Relaxed surfaces of ZnFe2O4 (Fd-3m)

Miller indices refer to the conventional cell with roughly a = 8.4 Å. A slab's termination, or an adsorbate's site, needn't be the most stable one. Unless it was free, the lattice is the bulk crystal's, which may come from another functional.

A (100) slab with H2O added as an adsorbate (16 Fe, 2 H, 33 O and 8 Zn atoms), relaxed in r2SCAN+U with the first 15 atoms held:
59
Lattice="8.4432 0 0 0 8.4432 0 0 0 22.5994" pbc="T T F"
Zn 3.157 1.05 6.557
O 8.35 0.167 6.811
O 6.412 1.949 6.813
O 1.928 2.288 6.82
O 4.05 4.311 6.811
O 2.268 6.249 6.813
O 4.397 8.263 6.795
Fe 8.314 2.118 6.987
O 0.151 4.067 7.014
Fe 2.1 4.347 6.986
Fe 4.221 6.214 6.985
O 6.171 6.49 7.016
Fe 6.446 8.441 6.985
Zn 5.27 3.17 7.799
Zn 1.045 7.388 7.799
Fe 8.411 4.249 8.921
Fe 6.353 6.308 8.921
O 2.215 0.112 9.016
O 4.105 2.002 9.018
O 0.094 2.193 8.952
O 2.025 4.123 8.952
O 4.297 6.438 8.953
O 6.223 8.364 8.953
Fe 2.081 2.137 9.088
O 6.393 4.293 9.055
O 8.367 6.267 9.055
Fe 4.235 8.426 9.075
Zn 7.383 1.058 10.036
Zn 3.16 5.277 10.036
O 8.344 4.316 11.044
O 4.136 0.081 11.052
O 2.178 2.039 11.065
O 6.243 2.196 11.147
O 4.314 4.144 11.139
Fe 6.337 4.214 11.059
O 6.424 6.237 11.074
Fe 0.002 6.323 11.06
O 2.021 6.417 11.147
O 0.073 8.347 11.139
Fe 2.112 0.017 11.163
Fe 4.2 2.104 11.164
Zn 5.256 7.404 12.217
Zn 1.031 3.186 12.296
Fe 0.014 0.109 13.091
Fe 6.339 2.024 13.108
O 4.385 2.268 13.091
Fe 4.108 4.202 13.091
Fe 2.193 6.321 13.108
O 1.949 8.275 13.091
O 6.186 4.08 13.2
O 0.137 6.474 13.2
O 6.47 0.078 13.349
O 8.277 2.008 13.277
O 2.209 4.383 13.277
O 4.138 6.19 13.348
Zn 7.149 5.511 13.839
H 5.149 6.427 14.689
H 6.229 7.509 14.692
O 6.045 6.612 15.095

A (100) slab with H2O added as an adsorbate (16 Fe, 2 H, 33 O and 8 Zn atoms), relaxed in r2SCAN+U with the first 15 atoms held:
59
Lattice="8.4432 0 0 0 8.4432 0 0 0 22.5994" pbc="T T F"
Zn 3.157 1.05 6.557
O 8.35 0.167 6.811
O 6.412 1.949 6.813
O 1.928 2.288 6.82
O 4.05 4.311 6.811
O 2.268 6.249 6.813
O 4.397 8.263 6.795
Fe 8.314 2.118 6.987
O 0.151 4.067 7.014
Fe 2.1 4.347 6.986
Fe 4.221 6.214 6.985
O 6.171 6.49 7.016
Fe 6.446 8.441 6.985
Zn 5.27 3.17 7.799
Zn 1.045 7.388 7.799
Fe 8.411 4.252 8.922
Fe 6.357 6.307 8.918
O 2.217 0.113 9.017
O 4.109 2.004 9.028
O 0.097 2.191 8.952
O 2.028 4.121 8.951
O 4.296 6.44 8.953
O 6.225 8.37 8.952
Fe 2.084 2.14 9.094
O 6.393 4.291 9.053
O 8.366 6.266 9.056
Fe 4.241 8.43 9.072
Zn 7.384 1.062 10.036
Zn 3.165 5.272 10.036
O 8.341 4.301 11.035
O 6.409 6.243 11.048
Fe 2.111 0.001 11.142
O 4.138 0.084 11.052
O 2.179 2.028 11.074
O 4.315 4.131 11.141
Fe 6.337 4.226 11.061
Fe 8.429 6.309 11.079
O 2.013 6.413 11.132
O 0.068 8.353 11.145
Fe 4.199 2.099 11.182
O 6.25 2.192 11.171
Zn 5.196 7.334 12.194
Zn 1.014 3.172 12.298
Fe 0.066 0.077 13.091
Fe 6.354 2.118 13.123
O 4.414 2.284 13.116
Fe 4.106 4.225 13.098
Fe 2.168 6.289 13.097
O 0.1 6.463 13.144
O 1.962 8.263 13.085
O 6.226 4.128 13.188
O 8.267 1.968 13.284
O 2.195 4.358 13.276
O 4.105 6.168 13.293
O 6.415 0.057 13.373
Zn 7.055 5.601 13.993
H 6.328 7.989 14.258
O 6.526 6.832 15.294
H 5.668 6.631 15.677

A (100) slab with NH3 added as an adsorbate (16 Fe, 3 H, 1 N, 32 O and 8 Zn atoms), relaxed in r2SCAN+U with the first 15 atoms held:
60
Lattice="8.4432 0 0 0 8.4432 0 0 0 22.5994" pbc="T T F"
Zn 3.157 1.05 6.557
O 8.35 0.167 6.811
O 6.412 1.949 6.813
O 1.928 2.288 6.82
O 4.05 4.311 6.811
O 2.268 6.249 6.813
O 4.397 8.263 6.795
Fe 8.314 2.118 6.987
O 0.151 4.067 7.014
Fe 2.1 4.347 6.986
Fe 4.221 6.214 6.985
O 6.171 6.49 7.016
Fe 6.446 8.441 6.985
Zn 5.27 3.17 7.799
Zn 1.045 7.388 7.799
Fe 8.417 4.238 8.924
Fe 6.339 6.315 8.919
O 2.217 0.114 9.012
O 4.107 2.006 9.019
O 0.094 2.198 8.955
O 2.023 4.129 8.959
O 6.391 4.298 9.039
O 8.361 6.262 9.031
O 4.296 6.431 8.958
O 6.225 8.362 8.952
Fe 2.093 2.135 9.081
Fe 4.236 8.428 9.097
Zn 7.383 1.055 10.038
Zn 3.184 5.255 10.071
Fe 6.281 4.211 11.01
Fe 0.014 6.359 10.992
O 4.145 0.077 11.062
O 2.175 2.042 11.058
O 6.248 2.211 11.128
O 8.319 4.343 11.09
O 6.439 6.23 11.089
O 2.007 6.42 11.125
O 0.08 8.348 11.137
Fe 2.127 0.024 11.171
Fe 4.191 2.112 11.195
O 4.313 4.138 11.203
Zn 1.049 3.169 12.277
Zn 5.268 7.391 12.302
Fe 0.01 0.116 13.103
Fe 6.337 1.982 13.079
O 4.388 2.235 13.099
Fe 2.237 6.334 13.078
O 1.961 8.293 13.082
O 6.504 0.081 13.296
O 8.289 2.019 13.296
O 6.181 4.026 13.282
Fe 4.102 4.205 13.272
O 2.157 4.392 13.299
O 4.128 6.188 13.315
O 0.187 6.52 13.3
Zn 7.43 5.247 13.487
N 3.953 3.915 15.455
H 2.947 3.836 15.575
H 4.374 3.037 15.737
H 4.301 4.667 16.038

A (100) slab with NH3 added as an adsorbate (16 Fe, 3 H, 1 N, 32 O and 8 Zn atoms), relaxed in r2SCAN+U with the first 15 atoms held:
60
Lattice="8.4432 0 0 0 8.4432 0 0 0 22.5994" pbc="T T F"
Zn 3.157 1.05 6.557
O 8.35 0.167 6.811
O 6.412 1.949 6.813
O 1.928 2.288 6.82
O 4.05 4.311 6.811
O 2.268 6.249 6.813
O 4.397 8.263 6.795
Fe 8.314 2.118 6.987
O 0.151 4.067 7.014
Fe 2.1 4.347 6.986
Fe 4.221 6.214 6.985
O 6.171 6.49 7.016
Fe 6.446 8.441 6.985
Zn 5.27 3.17 7.799
Zn 1.045 7.388 7.799
Fe 8.411 4.25 8.921
Fe 6.352 6.309 8.922
O 2.216 0.112 9.02
O 4.106 2.001 9.021
O 0.095 2.193 8.951
O 2.025 4.122 8.951
O 4.296 6.439 8.952
O 6.222 8.365 8.952
Fe 2.082 2.136 9.09
O 6.393 4.295 9.053
O 8.365 6.267 9.054
Fe 4.235 8.426 9.082
Zn 7.383 1.058 10.03
Zn 3.16 5.278 10.031
O 8.346 4.314 11.04
O 4.138 0.079 11.062
O 2.179 2.038 11.07
O 6.244 2.198 11.141
O 4.311 4.14 11.132
Fe 6.338 4.22 11.059
O 6.42 6.241 11.073
Fe 8.441 6.322 11.06
O 2.019 6.417 11.141
O 0.077 8.35 11.132
Fe 2.115 0.016 11.167
Fe 4.201 2.102 11.168
Zn 5.256 7.404 12.25
Zn 1.029 3.189 12.297
Fe 0.006 0.107 13.078
Fe 6.345 2.025 13.095
O 4.392 2.273 13.099
Fe 4.111 4.212 13.079
Fe 2.192 6.316 13.096
O 1.944 8.269 13.098
O 6.193 4.093 13.184
O 0.124 6.468 13.185
O 6.477 0.086 13.341
O 8.282 2.01 13.29
O 2.207 4.38 13.291
O 4.133 6.183 13.343
Zn 7.113 5.546 13.86
H 5.134 6.385 15.046
H 6.283 7.527 15.043
N 6.112 6.552 15.312
H 6.251 6.416 16.304

A (100) slab (16 Fe, 32 O and 8 Zn atoms), relaxed in r2SCAN+U with the first 15 atoms held:
56
Lattice="8.4432 0 0 0 8.4432 0 0 0 22.5994" pbc="T T F"
Zn 3.157 1.05 6.557
O 8.35 0.167 6.811
O 6.412 1.949 6.813
O 1.928 2.288 6.82
O 4.05 4.311 6.811
O 2.268 6.249 6.813
O 4.397 8.263 6.795
Fe 8.314 2.118 6.987
O 0.151 4.067 7.014
Fe 2.1 4.347 6.986
Fe 4.221 6.214 6.985
O 6.171 6.49 7.016
Fe 6.446 8.441 6.985
Zn 5.27 3.17 7.799
Zn 1.045 7.388 7.799
Fe 8.419 4.241 8.921
Fe 6.342 6.317 8.921
O 2.216 0.111 9.013
O 4.107 2.001 9.015
O 0.091 2.197 8.957
O 2.02 4.127 8.957
O 6.397 4.295 9.039
O 8.365 6.263 9.039
O 4.297 6.434 8.955
O 6.226 8.363 8.954
Fe 2.086 2.132 9.087
Fe 4.234 8.427 9.091
Zn 7.385 1.052 10.051
Zn 3.164 5.276 10.051
Fe 6.31 4.202 11.01
Fe 0.016 6.351 11.008
O 4.145 0.072 11.06
O 2.177 2.04 11.06
O 6.247 2.21 11.144
O 4.316 4.138 11.145
O 8.328 4.334 11.092
O 6.44 6.222 11.087
O 2.007 6.414 11.145
O 0.079 8.344 11.146
Fe 2.124 0.018 11.179
Fe 4.199 2.093 11.18
Zn 1.053 3.164 12.298
Zn 5.27 7.39 12.298
Fe 0.005 0.119 13.116
Fe 6.327 1.987 13.113
O 4.375 2.263 13.085
Fe 4.098 4.213 13.115
Fe 2.23 6.335 13.114
O 1.955 8.287 13.084
O 6.495 0.084 13.284
O 8.277 2.022 13.292
O 6.153 4.041 13.288
O 2.196 4.384 13.291
O 4.133 6.166 13.286
O 0.179 6.511 13.298
Zn 7.383 5.28 13.533
